Relaxed structures: R-3m KYS2(0001) on R-3m TlErS2(0001)

2 cells of KYS2(0001) on 2 of TlErS2(0001), with [11-20] along [11-20]; the film is strained by −2.0% and −2.0% in the plane and +1.5% along its normal. The learned potential PET-MAD placed the film on the substrate, for up to three pairs of terminations. DFT then relaxed up to 6 Å on each side of the interface, with the rest of the substrate held and the rest of the film rigid, and the same atoms of each slab alone.

The interface (6 Er, 6 K, 24 S, 6 Tl and 6 Y atoms), relaxed in r2SCAN+rVV10:
48
Lattice="-1.9727 3.4168 0 -5.9181 -3.4168 0 0 0 57.6" pbc="T T F"
Tl -4.038 -0.051 6.831
S -2.01 -1.156 8.694
S -5.894 -1.118 8.759
Er -1.96 1.149 10.2
Er -3.962 -2.284 10.276
S -0.033 -0.014 11.746
S -3.915 0.024 11.766
Tl -5.918 -1.139 13.997
Tl -1.973 -1.139 13.997
S -3.945 -2.278 16.254
S -1.973 1.139 16.254
Er -3.945 0 17.732
Er 0 0 17.732
S -5.918 -1.139 19.21
S -1.973 -1.139 19.21
Tl -3.945 -2.278 21.467
Tl -1.973 1.139 21.467
S -3.948 0.002 23.727
S -0.01 -0.002 23.717
Er -5.923 -1.138 25.187
Er -1.98 -1.139 25.21
S -3.958 -2.28 26.673
S -1.973 1.143 26.686
Tl -3.957 0.001 28.898
K -0.011 0.002 28.899
S -5.939 -1.141 31.111
S -1.982 -1.134 31.124
Y -3.96 -2.276 32.623
Y -1.987 1.141 32.644
S -3.963 0 34.148
S -0.012 0.004 34.156
K -5.934 -1.137 36.321
K -1.989 -1.137 36.321
S -3.962 -2.277 38.494
S -1.989 1.14 38.494
Y -3.961 0.003 40.011
Y -0.015 0.003 40.011
S -5.934 -1.136 41.53
S -1.988 -1.136 41.53
K -3.962 -2.276 43.7
K -1.989 1.141 43.7
S -3.95 0.009 45.845
S -0.03 -0.006 45.848
Y -5.921 -1.13 47.353
Y -2.005 -1.148 47.386
S -3.96 -2.273 48.871
S -1.988 1.142 48.897
K -5.912 -3.406 50.762

The strained slab of R-3m KYS2(0001) alone (6 K, 12 S and 6 Y atoms), relaxed in r2SCAN+rVV10:
24
Lattice="-1.9727 3.4168 0 -5.9181 -3.4168 0 0 0 34.56" pbc="T T F"
K -0.04 -0.007 6.553
S -5.939 -1.134 8.382
S -2 -1.137 8.401
Y -3.95 -2.264 9.897
Y -2.013 1.132 9.922
S -3.978 -0.002 11.428
S -0.013 0.01 11.423
K -5.942 -1.136 13.591
K -1.996 -1.136 13.591
S -3.97 -2.276 15.764
S -1.997 1.141 15.764
Y -3.969 0.003 17.281
Y -0.023 0.003 17.281
S -5.941 -1.135 18.8
S -1.996 -1.135 18.8
K -3.969 -2.275 20.97
K -1.996 1.142 20.97
S -3.958 0.01 23.115
S -0.038 -0.005 23.118
Y -5.928 -1.129 24.623
Y -2.012 -1.147 24.656
S -3.968 -2.272 26.141
S -1.995 1.143 26.167
K -5.919 -3.405 28.032
